Relaxed surfaces of GeSGa2 (P-4m2)

Miller indices refer to the conventional cell with roughly a = 4.0 Å, c = 5.7 Å. A slab's termination, or an adsorbate's site, needn't be the most stable one. Unless it was free, the lattice is the bulk crystal's, which may come from another functional.

A (112) slab (14 Ga, 7 Ge and 7 S atoms), relaxed in r2SCAN:
28
Lattice="5.7487 0 0 0 7.8661 0 0 0 25.8305" pbc="T T F"
Ge 3.089 5.665 6.465
S 2.808 1.637 7.156
Ga 1.777 3.81 7.421
Ga 1.766 7.434 7.463
Ga 4.192 5.568 8.704
Ge 5.667 3.668 8.935
S 5.662 7.541 8.999
Ga 4.271 1.714 9.052
Ga 1.338 3.475 10.886
S 2.794 5.476 10.894
Ge 2.819 1.571 10.97
Ga 1.396 7.498 11.051
Ga 4.212 1.381 12.906
S 5.666 3.397 12.915
Ga 4.212 5.413 12.925
Ge 5.655 7.33 12.915
Ga 1.396 7.162 14.78
S 2.794 1.317 14.937
Ga 1.338 3.318 14.945
Ge 2.819 5.223 14.86
Ga 4.271 5.079 16.778
S 5.662 7.118 16.832
Ge 5.667 3.125 16.896
Ga 4.192 1.226 17.126
Ga 1.777 2.983 18.409
Ga 1.766 7.226 18.367
S 2.808 5.157 18.675
Ge 3.089 1.129 19.366

A (113) slab (28 Ga, 14 Ge and 14 S atoms), relaxed in r2SCAN:
56
Lattice="5.7487 0 0 0 20.316 0 0 0 24.5751" pbc="T T F"
Ga 0.764 13.297 7.114
Ge 5.047 19.528 7.057
S 3.121 14.101 7.59
S 5.608 3.454 7.898
Ge 0.24 7.591 7.925
Ga 4.503 1.383 8.012
Ga 2.155 16.114 8.262
Ge 3.171 18.328 8.413
Ga 4.643 5.599 8.535
Ga 1.136 19.634 8.857
Ga 4.653 9.226 9.136
S 5.659 11.401 9.091
S 2.619 1.34 9.469
Ga 4.428 13.582 9.516
Ge 0.189 15.568 9.7
Ga 1.346 3.326 9.779
Ge 2.779 5.248 10.011
Ga 1.331 7.178 10.139
Ga 4.398 17.403 10.305
S 2.778 9.118 10.659
Ga 1.368 11.192 11.013
S 0.039 19.23 11.046
Ge 2.894 13.059 11.309
Ga 4.271 0.943 11.429
Ga 1.526 14.988 11.647
Ge 5.725 2.851 11.689
Ga 4.226 4.741 11.897
S 5.658 6.697 12.288
S 3.019 16.855 12.288
Ga 4.226 8.653 12.678
Ge 5.725 10.543 12.886
Ga 1.526 18.722 12.928
Ga 4.271 12.451 13.146
Ge 2.894 0.335 13.266
S 0.039 14.48 13.529
Ga 1.368 2.202 13.562
S 2.778 4.276 13.916
Ga 4.398 16.307 14.27
Ga 1.331 6.216 14.436
Ge 2.779 8.146 14.564
Ga 1.346 10.068 14.796
Ge 0.189 18.142 14.875
S 2.619 12.054 15.106
Ga 4.428 20.128 15.059
Ga 4.653 4.168 15.439
S 5.659 1.993 15.484
Ga 1.136 14.076 15.718
Ga 4.643 7.796 16.04
Ge 3.171 15.382 16.162
Ga 2.155 17.596 16.313
Ga 4.503 12.011 16.564
Ge 0.24 5.803 16.65
S 5.608 9.94 16.677
S 3.121 19.609 16.985
Ga 0.764 0.097 17.461
Ge 5.047 14.182 17.518

A (001) slab (12 Ga, 6 Ge and 6 S atoms), relaxed in r2SCAN:
24
Lattice="5.7487 0 0 0 5.7487 0 0 0 30.0477" pbc="T T F"
S 2.874 0 6.882
Ga 3.991 1.117 8.454
Ga 1.757 4.632 8.454
Ge 0 0 9.627
Ge 2.874 2.874 9.627
Ga 1.379 1.495 10.904
Ga 4.369 4.254 10.904
S 2.874 0 12.31
S 0 2.874 12.37
Ga 4.275 1.4 13.763
Ga 1.474 4.348 13.763
Ge 0 0 15.024
Ge 2.874 2.874 15.024
Ga 1.4 1.474 16.285
Ga 4.348 4.275 16.285
S 2.874 0 17.678
S 0 2.874 17.738
Ga 4.254 1.379 19.144
Ga 1.495 4.369 19.144
Ge 0 0 20.421
Ge 2.874 2.874 20.421
Ga 1.117 1.757 21.594
Ga 4.632 3.991 21.594
S 0 2.874 23.166
